Relaxed point defects in La2ZnO4 (I4/mmm)

Each is one defect in a periodic cell, named by the atoms that it adds and removes. Nearby atoms may have rearranged, and its site needn't be the most stable one. Unless it was free, the lattice is the bulk crystal's, which may come from another functional.

Sr in place of one La atom (La17O36SrZn9, charge +1), loosely relaxed in r2SCAN:
63
Lattice="-6.0898 -6.0898 -6.2192 -6.0898 6.0898 -6.2192 6.0898 -6.0898 -6.2192" pbc="T T T"
O -4.005 -6.085 -15.564
O -6.546 -4.511 -15.544
La -2.045 -10.132 -14.368
La -2.035 -6.106 -14.303
La -2.073 -2.066 -14.29
La -6.164 -2.029 -14.239
Sr -5.925 -6.249 -14.026
O -2.047 -8.091 -12.523
O -8.132 -2.029 -12.509
O -4.05 -2.045 -12.505
Zn -8.134 -0.019 -12.451
O -0.02 -10.117 -12.403
Zn -4.065 -4.058 -12.403
O -6.079 -4.022 -12.377
O -2.001 -4.023 -12.391
O -0.018 -2.003 -12.437
O -6.085 -0.05 -12.429
O -2.068 0.017 -12.375
O -4.008 -6.082 -12.337
La -2.178 -9.997 -10.83
La -2.038 -6.063 -10.585
La -6.043 -2.005 -10.584
La -1.927 -2.049 -10.635
O 1.866 -8.275 -9.36
O -2.019 -8.118 -9.389
O 2.035 -4.081 -9.392
O -8.099 -2.036 -9.388
O -3.905 -1.863 -9.363
O -4.066 2.013 -9.406
O -4.057 -6.08 -9.296
O -0.003 -6.105 -9.268
O -2.041 -4.051 -9.339
O -6.045 -4.025 -9.305
O -0.009 -2.078 -9.343
O -6.08 -0.001 -9.27
O -1.56 0.509 -9.294
O -8.132 2.04 -9.341
La 0.016 -4.055 -8.087
La -4.024 -4.016 -8.067
La -4.061 4.056 -8.067
La -4.071 0.078 -8.019
Zn 2.023 -6.109 -6.251
O 2.011 -4.036 -6.319
Zn -6.07 -2.023 -6.253
O -4.048 -2.043 -6.284
O -4.06 2.048 -6.304
O -4.089 -6.08 -6.22
Zn 6.055 -6.058 -6.218
O -2.071 -4.092 -6.174
Zn -2.035 -2.027 -6.183
Zn 2 -2.001 -6.225
O -6.03 -0.001 -6.216
Zn -6.071 2.045 -6.232
Zn -1.999 2 -6.219
O -0.012 -2.08 -6.115
O -2.078 -0.011 -6.147
La -4.047 -4.164 -4.417
La -0.032 -4.054 -4.37
La -4.088 -0.05 -4.361
La -4.078 4.077 -4.383
La 0 -0.004 -4.318
O -0.011 -2.036 -3.074
O -2.065 -0.042 -3.079
